Relaxed structures: P63/mmc Ti3SiC2(0001) on P-3m1 TiSe2(0001)

4 cells of Ti3SiC2(0001) on 3 of TiSe2(0001), with [2-1-10] along [1-100]; the film is strained by +0.2% and +0.2% in the plane and −0.1% along its normal. The learned potential PET-MAD placed the film on the substrate, for up to three pairs of terminations. DFT then relaxed up to 6 Å on each side of the interface, with the rest of the substrate held and the rest of the film rigid, and the same atoms of each slab alone.

The interface (16 C, 12 Se, 8 Si and 30 Ti atoms), relaxed in r2SCAN+rVV10:
66
Lattice="0 6.1421 0 -5.3192 -3.0711 0 0 0 40.32" pbc="T T F"
Se -3.548 -2.047 6.709
Se -1.775 1.024 6.709
Se -0.002 4.095 6.709
Ti -3.554 -0.011 8.228
Ti -1.781 3.06 8.228
Ti -0.008 6.131 8.228
Se -1.776 -1.021 9.748
Se -3.549 2.05 9.748
Se -0.003 2.05 9.748
Se -5.309 1.016 12.671
Se -1.768 1.033 12.675
Se -3.55 4.089 12.669
Ti -3.529 -0.013 14.134
Ti -1.765 3.085 14.138
Ti -0.005 6.133 14.137
Se -5.31 -1.026 15.622
Se -3.541 2.046 15.927
Se -1.768 5.114 15.888
Ti -2.666 0.481 17.948
Ti -2.62 3.582 17.947
Ti -0.007 5.142 17.948
Ti -5.309 -1.028 18.07
C -4.422 0.523 19.009
C -1.778 2.038 19.008
C -4.412 3.57 19.01
C -1.764 5.115 19.059
Ti -3.521 -1.031 20.338
Ti -0.888 0.495 20.339
Ti -3.538 2.044 20.322
Ti -0.883 3.594 20.338
C -5.311 -1.027 21.598
C -2.651 0.509 21.599
C -5.309 2.044 21.599
C -2.651 3.578 21.599
Ti -4.424 0.507 22.698
Ti -1.765 2.042 22.698
Ti -4.424 3.578 22.698
Ti -1.765 5.113 22.698
Si -3.538 -1.029 24.72
Si -0.878 0.507 24.72
Si -3.538 2.042 24.72
Si -0.878 3.578 24.72
Ti -4.424 0.507 26.743
Ti -1.765 2.042 26.743
Ti -4.424 3.578 26.743
Ti -1.765 5.113 26.743
C -5.311 -1.029 27.85
C -2.651 0.507 27.85
C -5.311 2.042 27.85
C -2.651 3.578 27.85
Ti -3.538 -1.028 29.135
Ti -0.878 0.507 29.135
Ti -3.538 2.043 29.135
Ti -0.878 3.579 29.135
C -4.424 0.505 30.41
C -1.764 2.041 30.41
C -4.424 3.577 30.41
C -1.764 5.112 30.41
Ti -5.31 -1.028 31.525
Ti -2.651 0.507 31.525
Ti -5.31 2.043 31.525
Ti -2.651 3.578 31.525
Si -3.535 -1.027 33.671
Si -0.876 0.508 33.671
Si -3.535 2.044 33.671
Si -0.876 3.579 33.671

The strained slab of P63/mmc Ti3SiC2(0001) alone (16 C, 8 Si and 24 Ti atoms), relaxed in r2SCAN+rVV10:
48
Lattice="0 6.1421 0 -5.3192 -3.0711 0 0 0 28.8" pbc="T T F"
Ti -5.31 -1.025 6.556
Ti -2.65 0.51 6.556
Ti -5.31 2.046 6.557
Ti -2.65 3.581 6.557
C -4.423 0.51 7.588
C -1.763 2.046 7.588
C -4.423 3.581 7.588
C -1.763 5.117 7.588
Ti -3.536 -1.025 8.917
Ti -0.877 0.51 8.917
Ti -3.536 2.046 8.917
Ti -0.877 3.582 8.917
C -5.309 -1.025 10.179
C -2.649 0.511 10.179
C -5.309 2.046 10.179
C -2.649 3.582 10.179
Ti -4.423 0.511 11.278
Ti -1.763 2.046 11.278
Ti -4.423 3.582 11.278
Ti -1.763 5.117 11.278
Si -3.536 -1.025 13.3
Si -0.877 0.511 13.3
Si -3.536 2.046 13.3
Si -0.877 3.582 13.3
Ti -4.423 0.511 15.322
Ti -1.763 2.046 15.322
Ti -4.423 3.582 15.322
Ti -1.763 5.117 15.322
C -5.309 -1.025 16.43
C -2.65 0.511 16.43
C -5.309 2.046 16.43
C -2.65 3.582 16.43
Ti -3.537 -1.024 17.715
Ti -0.877 0.511 17.715
Ti -3.537 2.047 17.715
Ti -0.877 3.582 17.715
C -4.423 0.509 18.99
C -1.763 2.045 18.99
C -4.423 3.58 18.99
C -1.763 5.116 18.99
Ti -5.309 -1.024 20.105
Ti -2.649 0.511 20.105
Ti -5.309 2.047 20.105
Ti -2.649 3.582 20.105
Si -3.534 -1.024 22.251
Si -0.874 0.512 22.251
Si -3.534 2.047 22.251
Si -0.874 3.583 22.251
